Relaxed structures from a DFT study of Zr on Mg's site in MgO (Fm-3m)

They can include metastable forms and reference structures, such as a clean host or a free molecule. Learned potentials proposed many of the starting structures, and made any amorphous part.

A periodic cell (Mg79O80Zr, charge +2), relaxed in HSE06:
160
Lattice="4.2019 8.4039 -8.4039 8.4039 8.4039 4.2019 8.4039 -8.4039 4.2019" pbc="T T T"
O 6.289 6.315 -6.315
Mg 4.201 6.235 -6.236
Mg 6.369 8.404 -6.235
O 8.401 2.097 -4.203
Mg 10.437 2.17 -4.203
O 2.1 4.202 -4.202
Mg 4.201 4.19 -4.189
O 6.298 4.204 -4.204
Mg 8.39 4.215 -4.202
O 10.509 4.205 -4.203
O 4.2 6.308 -4.2
Mg 6.307 6.298 -4.189
O 8.4 6.306 -4.206
Mg 10.504 6.312 -4.202
O 6.295 8.404 -4.202
Mg 8.417 8.404 -4.19
O 10.503 8.404 -4.204
O 8.4 10.503 -4.206
Mg 10.504 10.497 -4.202
O 10.509 12.604 -4.203
Mg 6.302 0 -2.101
O 8.403 0 -2.109
O 12.605 0 -2.123
O 2.088 2.09 -2.088
Mg 4.215 2.107 -2.105
O 6.302 2.101 -2.101
Mg 8.39 2.107 -2.097
O 10.517 2.09 -2.114
O 14.693 2.09 -2.113
O 4.199 4.2 -2.097
Mg 6.302 4.202 -2.101
O 8.405 4.2 -2.105
Mg 10.498 4.216 -2.097
O 12.604 4.205 -2.106
Mg 14.71 4.216 -2.095
O 6.302 6.303 -2.101
Mg 8.404 6.302 -2.107
O 10.503 6.304 -2.102
Mg 12.605 6.312 -2.101
O 14.705 6.304 -2.1
Mg 6.302 8.404 -2.101
O 8.403 8.404 -2.106
Mg 10.509 8.404 -2.109
O 12.604 8.404 -2.1
Mg 14.699 8.404 -2.106
O 16.807 8.404 -2.095
Mg 8.404 10.507 -2.107
O 10.503 10.505 -2.102
Mg 12.605 10.497 -2.101
O 14.705 10.505 -2.1
Mg 10.498 12.592 -2.097
O 12.604 12.604 -2.106
Mg 14.71 12.592 -2.095
Mg 10.437 0 -2.034
Mg 12.605 2.17 -2.034
Mg 6.309 -2.102 0
O 8.407 -2.098 -0.004
Mg 10.498 -2.105 0.013
Zr 0 0 0
O 2.078 0 0
Mg 4.248 0 0.002
O 6.308 0 -0.001
Mg 8.392 0 0.013
O 10.51 0 0.001
Mg 12.603 0 0.046
O 4.203 2.097 0.001
Mg 6.309 2.103 0
O 8.407 2.099 -0.004
Mg 10.498 2.106 0.013
O 12.604 2.097 0.002
Mg 14.71 2.107 0.013
Mg 2.168 2.17 0.001
Mg 4.214 4.215 0
O 6.307 4.204 0.002
Mg 8.403 4.19 -0.013
O 10.504 4.202 0
Mg 12.605 4.215 0.013
O 14.702 4.2 -0.002
Mg 16.794 4.19 0
Mg 18.841 6.235 -0.001
Mg 6.298 6.298 -0.013
O 8.404 6.308 -0.002
Mg 10.511 6.299 -0.014
O 12.601 6.306 0.003
Mg 14.7 6.302 -0.001
O 16.805 6.308 -0.001
Mg 8.405 8.404 -0.046
O 10.498 8.404 -0.001
Mg 12.617 8.404 -0.014
O 14.701 8.404 0.001
Mg 16.761 8.404 -0.002
O 18.93 8.404 -0.001
Mg 10.511 10.51 -0.014
O 12.601 10.503 0.003
Mg 14.7 10.507 -0.001
Mg 8.404 6.235 2.033
Mg 10.572 8.404 2.034
O 4.201 -4.201 2.101
Mg 6.298 -4.187 2.095
O 8.405 -4.199 2.106
Mg 10.51 -4.187 2.097
Mg 4.215 -2.105 2.107
O 6.304 -2.1 2.1
Mg 8.403 -2.092 2.101
O 10.506 -2.1 2.102
Mg 12.605 -2.102 2.107
O 4.202 0 2.095
Mg 6.31 0 2.106
O 8.405 0 2.1
Mg 10.499 0 2.108
O 12.606 0 2.106
Mg 4.215 2.106 2.107
O 6.304 2.101 2.1
Mg 8.403 2.093 2.101
O 10.505 2.101 2.102
Mg 12.605 2.103 2.107
O 14.706 2.101 2.101
O 4.201 4.202 2.101
Mg 6.298 4.188 2.095
O 8.405 4.2 2.106
Mg 10.51 4.188 2.097
O 12.603 4.204 2.105
Mg 14.706 4.202 2.101
O 16.809 4.204 2.097
O 6.315 6.315 2.113
O 10.492 6.315 2.114
Mg 12.619 6.298 2.097
O 14.706 6.303 2.101
Mg 16.794 6.298 2.105
O 18.92 6.315 2.088
O 8.404 8.404 2.123
O 12.606 8.404 2.108
O 8.403 -6.324 4.202
Mg 8.403 -4.153 4.202
O 10.499 -4.199 4.203
O 8.403 -2.095 4.202
Mg 10.504 -2.092 4.202
O 12.609 -2.098 4.206
Mg 8.403 0 4.202
O 10.505 0 4.203
Mg 12.592 0 4.19
O 14.714 0 4.201
O 8.403 2.096 4.202
Mg 10.504 2.093 4.202
O 12.609 2.099 4.206
Mg 14.702 2.107 4.188
O 16.808 2.097 4.2
Mg 8.403 4.154 4.202
O 10.499 4.2 4.203
Mg 12.618 4.19 4.202
O 14.71 4.2 4.204
Mg 16.807 4.215 4.189
Mg 10.572 6.235 4.203
O 8.403 6.325 4.202
O 12.607 6.308 4.203
Mg 14.639 0 6.235
Mg 16.808 2.17 6.235
Mg 12.592 -2.105 6.296
Mg 12.592 2.106 6.296
O 14.719 2.09 6.315

A periodic cell (Mg79O80Zr, charge +1, net moment 1 μB), relaxed in HSE06:
160
Lattice="4.2019 8.4039 -8.4039 8.4039 8.4039 4.2019 8.4039 -8.4039 4.2019" pbc="T T T"
O 6.296 6.309 -6.308
Mg 8.415 6.302 -6.296
Mg 6.339 8.404 -6.265
O 8.414 8.404 -6.294
Mg 8.415 10.506 -6.296
Mg 4.2 6.263 -6.236
O 8.389 2.107 -4.204
Mg 10.438 2.142 -4.203
O 2.1 4.202 -4.202
Mg 4.201 4.194 -4.19
O 6.298 4.206 -4.203
Mg 8.392 4.211 -4.202
O 10.506 4.2 -4.203
O 4.199 6.298 -4.188
Mg 6.306 6.303 -4.19
O 8.403 6.302 -4.202
Mg 10.505 6.307 -4.201
O 6.308 8.404 -4.192
Mg 8.413 8.404 -4.193
O 10.507 8.404 -4.2
O 8.403 10.507 -4.202
Mg 10.505 10.502 -4.201
O 10.506 12.609 -4.203
Mg 6.302 0.001 -2.101
O 8.393 0.001 -2.095
Mg 10.466 0.001 -2.064
O 2.095 2.096 -2.095
Mg 4.213 2.102 -2.105
O 6.302 2.103 -2.101
Mg 8.392 2.102 -2.097
O 10.509 2.096 -2.107
O 14.7 2.096 -2.106
O 4.2 4.199 -2.097
Mg 6.302 4.202 -2.101
O 8.404 4.199 -2.105
Mg 10.5 4.209 -2.098
O 12.604 4.2 -2.102
Mg 14.709 4.209 -2.097
O 6.302 6.302 -2.101
Mg 8.405 6.3 -2.106
O 10.506 6.301 -2.104
Mg 12.606 6.307 -2.102
O 14.703 6.301 -2.103
Mg 6.302 8.404 -2.101
O 8.407 8.404 -2.105
Mg 10.511 8.404 -2.106
O 12.607 8.404 -2.104
Mg 14.701 8.404 -2.108
Mg 8.405 10.508 -2.106
O 10.506 10.508 -2.104
Mg 12.606 10.502 -2.102
O 14.703 10.508 -2.103
Mg 10.5 12.6 -2.098
O 12.604 12.609 -2.102
Mg 14.709 12.6 -2.097
O 12.604 0 -2.017
Mg 12.604 2.142 -2.034
Mg 6.308 -2.103 0.002
O 8.404 -2.102 0
Mg 10.497 -2.101 0.012
Zr -0.001 0.001 0
O 2.184 0.001 0.001
Mg 4.239 0.001 0.003
O 6.306 0.001 0.004
Mg 8.395 0.001 0.01
O 10.496 0.001 0.011
Mg 12.602 0 0.038
Mg 2.167 2.142 0.001
O 4.215 2.107 0.002
Mg 6.308 2.104 0.002
O 8.404 2.103 0
Mg 10.497 2.102 0.012
O 12.603 2.107 0.014
Mg 14.71 2.102 0.012
Mg 4.213 4.211 0.001
O 6.306 4.206 0.001
Mg 8.404 4.194 -0.011
O 10.504 4.202 0
Mg 12.605 4.211 0.012
O 14.702 4.199 -0.001
Mg 16.796 4.194 0
Mg 6.298 6.303 -0.011
O 8.405 6.298 -0.014
Mg 10.511 6.303 -0.011
O 12.605 6.302 0
Mg 14.701 6.3 -0.001
O 16.793 6.298 -0.002
Mg 18.842 6.263 -0.001
Mg 8.406 8.404 -0.037
O 10.513 8.404 -0.01
Mg 12.614 8.404 -0.009
O 14.702 8.404 -0.003
Mg 16.77 8.404 -0.002
O 18.825 8.404 -0.001
Mg 10.511 10.506 -0.011
O 12.605 10.507 0
Mg 14.701 10.508 -0.001
Mg 8.404 6.263 2.035
O 8.404 8.405 2.018
O 4.201 -4.201 2.101
Mg 6.3 -4.195 2.097
O 8.404 -4.204 2.103
Mg 10.508 -4.195 2.099
O 6.306 -2.103 2.103
Mg 8.403 -2.097 2.102
O 10.502 -2.103 2.104
Mg 12.604 -2.103 2.107
Mg 6.308 0.001 2.108
O 8.401 0.001 2.104
Mg 10.497 0.001 2.107
O 12.602 0.001 2.105
O 6.306 2.104 2.103
Mg 8.403 2.098 2.102
O 10.502 2.104 2.104
Mg 12.604 2.104 2.107
O 14.706 2.103 2.101
O 4.201 4.202 2.101
Mg 6.3 4.196 2.097
O 8.404 4.205 2.103
Mg 10.508 4.196 2.099
O 12.604 4.206 2.105
Mg 14.706 4.202 2.101
O 16.808 4.206 2.097
O 6.308 6.309 2.106
O 10.499 6.309 2.107
Mg 12.617 6.303 2.097
O 14.706 6.302 2.101
Mg 16.796 6.303 2.105
O 18.913 6.309 2.095
Mg 10.542 8.404 2.064
O 12.615 8.404 2.096
O 8.403 -6.303 4.202
Mg 8.403 -4.175 4.202
O 10.503 -4.204 4.203
O 8.403 -2.101 4.202
Mg 10.503 -2.097 4.201
O 12.605 -2.102 4.203
Mg 8.403 0.001 4.202
O 10.501 0.001 4.2
Mg 12.596 0.001 4.194
O 14.701 0.001 4.192
O 8.403 2.102 4.202
Mg 10.503 2.098 4.201
O 12.605 2.103 4.203
Mg 14.702 2.102 4.191
O 16.809 2.107 4.188
Mg 8.403 4.176 4.202
O 10.502 4.205 4.203
Mg 12.617 4.194 4.202
O 14.71 4.199 4.203
Mg 16.807 4.211 4.191
O 8.403 6.304 4.202
Mg 10.571 6.263 4.203
O 12.619 6.298 4.204
Mg 16.808 2.142 6.237
Mg 12.594 -2.101 6.296
O 12.595 0.001 6.295
Mg 14.669 0.001 6.265
Mg 12.594 2.102 6.296
O 14.712 2.096 6.308

A periodic cell (Mg79O80Zr, net moment 2 μB), relaxed in HSE06:
160
Lattice="4.2019 8.4039 -8.4039 8.4039 8.4039 4.2019 8.4039 -8.4039 4.2019" pbc="T T T"
Mg 4.2 6.296 -6.275
O 6.302 6.303 -6.302
Mg 8.407 6.305 -6.299
Mg 6.308 8.404 -6.274
O 8.412 8.404 -6.29
Mg 8.407 10.504 -6.299
O 8.392 2.11 -4.204
Mg 10.466 2.139 -4.203
O 2.1 4.202 -4.202
Mg 4.2 4.198 -4.195
O 6.301 4.203 -4.201
Mg 8.395 4.209 -4.203
O 10.495 4.213 -4.203
O 4.199 6.287 -4.18
Mg 6.299 6.304 -4.194
O 8.402 6.303 -4.201
Mg 10.502 6.306 -4.202
O 6.316 8.404 -4.18
Mg 8.406 8.404 -4.196
O 10.506 8.404 -4.199
O 8.402 10.506 -4.201
Mg 10.502 10.503 -4.202
O 10.495 12.596 -4.203
Mg 6.302 0.001 -2.101
O 8.393 0.001 -2.092
Mg 10.496 0.001 -2.073
O 2.101 2.102 -2.1
Mg 4.206 2.1 -2.103
O 6.302 2.101 -2.101
Mg 8.399 2.1 -2.099
O 10.503 2.102 -2.102
Mg 12.604 2.109 -2.073
O 14.706 2.102 -2.1
O 4.201 4.197 -2.096
Mg 6.302 4.201 -2.101
O 8.403 4.197 -2.105
Mg 10.505 4.206 -2.098
O 12.605 4.212 -2.091
Mg 14.704 4.207 -2.098
O 6.302 6.3 -2.101
Mg 8.404 6.297 -2.106
O 10.506 6.303 -2.105
Mg 12.606 6.305 -2.098
O 14.705 6.304 -2.102
Mg 6.302 8.404 -2.101
O 8.408 8.404 -2.108
Mg 10.512 8.404 -2.106
O 12.611 8.404 -2.105
Mg 14.705 8.404 -2.107
Mg 8.404 10.512 -2.106
O 10.506 10.506 -2.105
Mg 12.606 10.503 -2.098
O 14.705 10.504 -2.102
Mg 10.505 12.603 -2.098
O 12.605 12.597 -2.091
Mg 14.704 12.602 -2.098
O 12.604 0 -1.926
Mg 6.305 -2.104 0.001
O 8.402 -2.1 -0.001
Mg 10.503 -2.1 0.007
Zr -0.001 0.001 0
O 2.207 0 0.001
Mg 4.229 0.001 0.002
O 6.304 0.001 0.004
Mg 8.398 0.001 0.005
O 10.485 0.001 0.022
Mg 12.602 0.001 0.049
Mg 2.138 2.139 0.001
O 4.213 2.11 0.002
Mg 6.305 2.105 0.001
O 8.402 2.101 -0.001
Mg 10.503 2.101 0.007
O 12.603 2.118 0.022
Mg 14.703 2.101 0.007
Mg 4.21 4.209 0.001
O 6.303 4.203 -0.001
Mg 8.404 4.198 -0.006
O 10.504 4.202 0
Mg 12.604 4.207 0.006
O 14.705 4.202 0.001
Mg 16.799 4.196 -0.001
Mg 6.305 6.304 -0.007
O 8.405 6.287 -0.022
Mg 10.505 6.304 -0.007
O 12.607 6.304 0.001
Mg 14.703 6.3 -0.001
O 16.796 6.295 -0.002
Mg 18.87 6.266 -0.001
Mg 8.407 8.404 -0.048
O 10.523 8.404 -0.022
Mg 12.61 8.404 -0.005
O 14.705 8.404 -0.003
Mg 16.779 8.404 -0.002
O 18.801 8.405 -0.001
Mg 10.505 10.505 -0.007
O 12.607 10.505 0.001
Mg 14.703 10.509 -0.001
O 8.405 8.405 1.927
O 4.201 -4.201 2.101
Mg 6.304 -4.197 2.098
O 8.403 -4.192 2.091
Mg 10.503 -4.198 2.099
O 6.303 -2.099 2.102
Mg 8.402 -2.098 2.099
O 10.502 -2.101 2.105
Mg 12.604 -2.107 2.106
Mg 6.304 0.001 2.107
O 8.398 0.001 2.105
Mg 10.496 0.001 2.106
O 12.6 0.001 2.108
O 6.303 2.101 2.102
Mg 8.402 2.1 2.099
O 10.502 2.102 2.105
Mg 12.604 2.108 2.106
O 14.706 2.105 2.101
O 4.201 4.202 2.101
Mg 6.304 4.198 2.098
O 8.403 4.193 2.091
Mg 10.503 4.199 2.099
O 12.605 4.208 2.105
Mg 14.706 4.204 2.101
O 16.807 4.208 2.097
O 6.302 6.303 2.1
Mg 8.404 6.296 2.073
O 10.505 6.303 2.102
Mg 12.61 6.305 2.099
O 14.706 6.304 2.101
Mg 16.802 6.305 2.103
O 18.907 6.303 2.1
Mg 10.513 8.404 2.074
O 12.616 8.404 2.092
O 8.403 -6.195 4.202
Mg 8.403 -4.173 4.202
O 10.513 -4.191 4.203
O 8.403 -2.097 4.202
Mg 10.507 -2.098 4.202
O 12.607 -2.101 4.202
Mg 8.403 0.001 4.202
O 10.502 0.001 4.2
Mg 12.602 0.001 4.196
O 14.693 0.001 4.181
O 8.403 2.098 4.202
Mg 10.507 2.099 4.202
O 12.607 2.102 4.202
Mg 14.709 2.101 4.195
O 16.809 2.118 4.18
Mg 8.403 4.174 4.202
O 10.513 4.192 4.203
Mg 12.613 4.196 4.203
O 14.707 4.202 4.201
Mg 16.808 4.207 4.196
O 8.403 6.196 4.202
Mg 10.542 6.266 4.203
O 12.617 6.295 4.204
Mg 12.601 -2.099 6.299
O 12.596 0.001 6.291
Mg 14.7 0.001 6.274
Mg 12.601 2.1 6.299
O 14.706 2.102 6.302
Mg 16.808 2.109 6.275

A periodic cell (Mg79O80Zr, charge +2), relaxed in DD-r2SCAN (33.3% exact exchange):
160
Lattice="4.1658 8.3316 -8.3316 8.3316 8.3316 4.1658 8.3316 -8.3316 4.1658" pbc="T T T"
O 6.235 6.26 -6.261
Mg 4.165 6.179 -6.18
Mg 6.316 8.332 -6.18
O 8.328 2.079 -4.167
Mg 10.346 2.152 -4.166
O 2.082 4.166 -4.165
Mg 4.165 4.153 -4.152
O 6.244 4.168 -4.168
Mg 8.318 4.179 -4.165
O 10.418 4.169 -4.167
Mg 6.252 6.243 -4.152
O 4.164 6.253 -4.163
O 8.327 6.251 -4.17
Mg 10.414 6.257 -4.166
O 6.241 8.332 -4.164
Mg 8.345 8.332 -4.154
O 10.413 8.332 -4.167
O 8.327 10.412 -4.17
Mg 10.414 10.406 -4.166
O 10.418 12.494 -4.167
Mg 6.248 0 -2.083
O 8.33 0 -2.089
O 12.496 0 -2.098
O 2.07 2.071 -2.07
Mg 4.179 2.088 -2.087
O 6.248 2.083 -2.083
Mg 8.317 2.088 -2.078
O 10.426 2.071 -2.095
O 14.567 2.071 -2.095
O 4.163 4.164 -2.078
Mg 6.248 4.166 -2.083
O 8.333 4.164 -2.087
Mg 10.408 4.18 -2.079
O 12.496 4.169 -2.087
Mg 14.584 4.18 -2.076
O 6.248 6.249 -2.083
Mg 8.331 6.247 -2.089
O 10.413 6.25 -2.084
O 14.578 6.25 -2.081
Mg 16.649 6.244 -2.089
Mg 12.497 6.257 -2.082
Mg 6.248 8.332 -2.083
O 8.331 8.332 -2.088
Mg 10.419 8.332 -2.09
O 12.496 8.332 -2.082
Mg 14.572 8.332 -2.088
O 16.661 8.332 -2.077
Mg 8.331 10.416 -2.089
O 10.413 10.414 -2.084
Mg 12.497 10.406 -2.082
O 14.578 10.414 -2.081
Mg 16.649 10.419 -2.089
Mg 10.408 12.483 -2.079
O 12.495 12.494 -2.087
Mg 14.584 12.483 -2.076
Mg 10.345 0 -2.015
Mg 12.496 2.152 -2.014
Mg 6.255 -2.084 0.001
O 8.335 -2.081 -0.003
Mg 10.407 -2.088 0.014
Zr -0.001 0 0
O 2.067 0 0.001
Mg 4.211 0 0.002
O 6.253 0 0
Mg 8.319 0 0.014
O 10.419 0 0.002
Mg 12.495 0 0.046
O 4.168 2.079 0.002
Mg 6.255 2.084 0.001
O 8.335 2.081 -0.003
Mg 10.407 2.088 0.014
O 12.496 2.079 0.003
Mg 14.584 2.089 0.014
Mg 2.151 2.152 0.001
Mg 4.178 4.179 0
O 6.252 4.168 0.002
Mg 8.331 4.153 -0.013
O 10.414 4.166 0
Mg 12.497 4.179 0.014
O 14.575 4.164 -0.002
Mg 16.649 4.153 0
Mg 6.244 6.243 -0.013
Mg 10.42 6.244 -0.013
Mg 14.573 6.247 0
Mg 18.677 6.179 0
O 8.332 6.253 -0.002
O 12.493 6.251 0.004
O 16.66 6.253 -0.001
Mg 8.333 8.332 -0.045
O 10.409 8.332 -0.001
Mg 12.509 8.332 -0.013
O 14.575 8.332 0.001
Mg 16.617 8.332 -0.002
O 18.761 8.332 0
Mg 10.42 10.419 -0.013
O 12.493 10.412 0.004
Mg 14.573 10.416 0
Mg 8.332 6.179 2.015
Mg 10.482 8.332 2.015
O 4.165 -4.166 2.083
Mg 6.244 -4.151 2.077
O 8.332 -4.162 2.087
Mg 10.42 -4.151 2.079
Mg 4.179 -2.088 2.09
O 6.25 -2.082 2.082
Mg 8.331 -2.074 2.083
O 10.415 -2.082 2.085
Mg 12.496 -2.084 2.09
O 4.167 0 2.078
Mg 6.256 0 2.088
O 8.332 0 2.083
Mg 10.409 0 2.091
O 12.497 0 2.088
Mg 4.179 2.088 2.09
O 6.25 2.082 2.082
Mg 8.331 2.074 2.083
O 10.415 2.082 2.085
Mg 12.496 2.084 2.09
O 14.58 2.083 2.083
O 4.165 4.166 2.083
Mg 6.244 4.151 2.077
O 8.332 4.162 2.087
Mg 10.42 4.151 2.079
O 12.495 4.168 2.088
Mg 14.58 4.166 2.083
O 16.665 4.168 2.079
Mg 12.511 6.243 2.079
O 14.58 6.249 2.083
Mg 16.649 6.243 2.087
O 6.261 6.26 2.096
O 10.402 6.26 2.096
O 18.758 6.26 2.07
O 8.332 8.332 2.099
O 12.498 8.332 2.09
O 8.331 -6.264 4.166
O 10.41 -4.163 4.167
Mg 8.331 -4.118 4.166
O 8.331 -2.077 4.166
Mg 10.414 -2.074 4.166
O 12.501 -2.081 4.17
Mg 8.331 0 4.166
O 10.415 0 4.167
Mg 12.483 0 4.154
O 14.586 0 4.165
O 8.331 2.077 4.166
Mg 10.414 2.074 4.166
O 12.501 2.081 4.17
Mg 14.576 2.089 4.152
O 16.664 2.079 4.163
Mg 8.331 4.118 4.166
O 10.41 4.162 4.167
Mg 12.51 4.153 4.166
O 14.584 4.164 4.168
Mg 16.663 4.179 4.153
Mg 10.482 6.179 4.167
O 8.331 6.264 4.166
O 12.5 6.253 4.167
Mg 14.512 0 6.181
Mg 16.663 2.152 6.181
O 14.593 2.071 6.261

A periodic cell (Mg79O80Zr, charge +1, net moment 1 μB), relaxed in DD-r2SCAN (33.3% exact exchange):
160
Lattice="4.1658 8.3316 -8.3316 8.3316 8.3316 4.1658 8.3316 -8.3316 4.1658" pbc="T T T"
O 6.241 6.254 -6.253
O 8.33 4.166 -6.248
Mg 4.164 6.207 -6.181
Mg 8.342 6.248 -6.241
Mg 6.286 8.332 -6.208
O 8.341 8.332 -6.239
Mg 8.342 10.416 -6.241
Zr 12.496 0 -4.165
O 8.316 2.089 -4.167
Mg 10.347 2.125 -4.166
O 12.496 2.092 -4.165
Mg 4.164 4.157 -4.153
O 6.243 4.169 -4.166
Mg 8.319 4.175 -4.165
O 10.414 4.165 -4.166
Mg 12.496 4.193 -4.165
O 4.162 6.243 -4.15
Mg 6.251 6.248 -4.153
O 8.33 6.248 -4.166
O 12.496 6.248 -4.165
Mg 10.414 6.252 -4.164
O 6.253 8.332 -4.154
Mg 8.34 8.332 -4.156
O 10.416 8.332 -4.163
Mg 12.496 8.332 -4.165
O 8.33 10.416 -4.166
Mg 10.414 10.411 -4.164
O 12.496 10.415 -4.165
O 10.414 12.499 -4.166
Mg 12.496 12.47 -4.165
O 12.496 14.572 -4.165
Mg 6.248 0 -2.082
O 8.32 0 -2.076
O 2.076 2.078 -2.076
Mg 4.176 2.084 -2.086
O 6.248 2.084 -2.082
Mg 8.319 2.084 -2.078
O 10.419 2.078 -2.088
O 14.573 2.078 -2.087
O 4.163 4.162 -2.078
Mg 6.247 4.166 -2.082
O 8.332 4.162 -2.086
Mg 10.409 4.173 -2.08
O 12.495 4.165 -2.083
Mg 14.582 4.173 -2.078
O 16.662 4.166 -2.082
O 6.248 6.247 -2.082
Mg 8.332 6.246 -2.088
O 10.415 6.247 -2.085
O 14.576 6.247 -2.084
Mg 12.497 6.252 -2.083
O 8.334 8.332 -2.086
Mg 10.42 8.332 -2.088
O 12.498 8.332 -2.085
Mg 14.573 8.332 -2.089
Mg 8.332 10.418 -2.088
O 10.415 10.416 -2.085
Mg 12.497 10.411 -2.083
O 14.576 10.416 -2.084
Mg 10.409 12.491 -2.08
O 12.495 12.499 -2.083
Mg 14.582 12.491 -2.078
Mg 10.374 0 -2.044
O 12.495 0 -1.994
Mg 12.495 2.125 -2.015
O 10.413 -4.166 0.001
Mg 6.253 -2.086 0.002
O 8.331 -2.084 0.001
Mg 10.407 -2.084 0.013
O 2.17 0 0.002
Mg 4.203 0 0.004
O 6.252 0 0.004
Mg 8.322 0 0.01
O 10.404 0 0.012
Mg 12.493 0 0.039
Mg 2.149 2.125 0.002
O 4.179 2.089 0.003
Mg 6.253 2.086 0.002
O 8.331 2.084 0.001
Mg 10.407 2.084 0.013
O 12.494 2.089 0.016
Mg 14.583 2.084 0.012
Mg 4.176 4.175 0.001
O 6.252 4.169 0.002
Mg 8.331 4.157 -0.011
O 10.413 4.166 0.001
Mg 12.496 4.175 0.013
O 14.575 4.162 0
Mg 16.65 4.157 0
Mg 6.244 6.248 -0.011
O 8.333 6.243 -0.014
Mg 10.42 6.248 -0.011
O 12.495 6.248 0.001
Mg 14.573 6.246 -0.001
O 16.647 6.243 -0.001
Mg 18.678 6.206 0
Mg 8.333 8.332 -0.037
O 10.422 8.332 -0.01
Mg 12.505 8.332 -0.009
O 14.575 8.332 -0.002
Mg 16.624 8.332 -0.002
O 18.657 8.332 0
Mg 10.42 10.416 -0.011
O 12.495 10.415 0.001
Mg 14.573 10.418 -0.001
Mg 8.331 6.206 2.017
O 8.331 8.332 1.996
Mg 10.453 8.332 2.045
Mg 6.245 -4.159 2.08
O 8.331 -4.167 2.084
Mg 10.417 -4.159 2.081
O 6.251 -2.085 2.086
Mg 8.33 -2.079 2.084
O 10.411 -2.085 2.087
Mg 12.495 -2.086 2.089
Mg 6.253 0 2.09
O 8.328 0 2.087
Mg 10.407 0 2.089
O 12.493 0 2.088
Mg 14.579 0 2.084
O 6.251 2.085 2.086
Mg 8.33 2.08 2.084
O 10.411 2.085 2.087
Mg 12.495 2.086 2.089
O 14.579 2.084 2.084
Mg 6.245 4.159 2.08
O 8.331 4.167 2.084
Mg 10.417 4.159 2.081
O 12.495 4.169 2.088
Mg 14.579 4.166 2.084
O 16.663 4.169 2.079
Mg 12.508 6.248 2.08
O 14.579 6.247 2.084
Mg 16.65 6.248 2.087
O 6.254 6.254 2.089
O 10.408 6.254 2.09
O 18.75 6.254 2.078
O 12.507 8.332 2.078
O 10.413 -4.167 4.168
Mg 10.413 -2.079 4.166
O 12.496 -2.084 4.168
O 10.411 0 4.165
Mg 12.487 0 4.158
O 14.573 0 4.156
Mg 10.413 2.08 4.166
O 12.496 2.084 4.168
Mg 14.575 2.084 4.155
O 16.664 2.089 4.152
O 10.413 4.167 4.168
Mg 12.508 4.157 4.167
O 14.583 4.162 4.168
Mg 16.662 4.175 4.155
Mg 10.48 6.206 4.168
O 12.511 6.243 4.169
Mg 12.485 -2.084 6.243
O 12.485 0 6.241
Mg 14.541 0 6.21
Mg 12.484 2.084 6.243
Mg 16.663 2.125 6.183
O 14.585 2.078 6.255
